Relaxed crystal structures

FeCoP (P-62m), relaxed in OFR2:
{"group": "P-62m", "cell": {"a": 5.662, "c": 3.435}, "sites": [["Fe", "3f", 0.3999, 0, 0], ["Co", "3g", 0.7427, 0, 0.5], ["P", "1a", 0, 0, 0], ["P", "2d", "1/3", "2/3", 0.5]]}
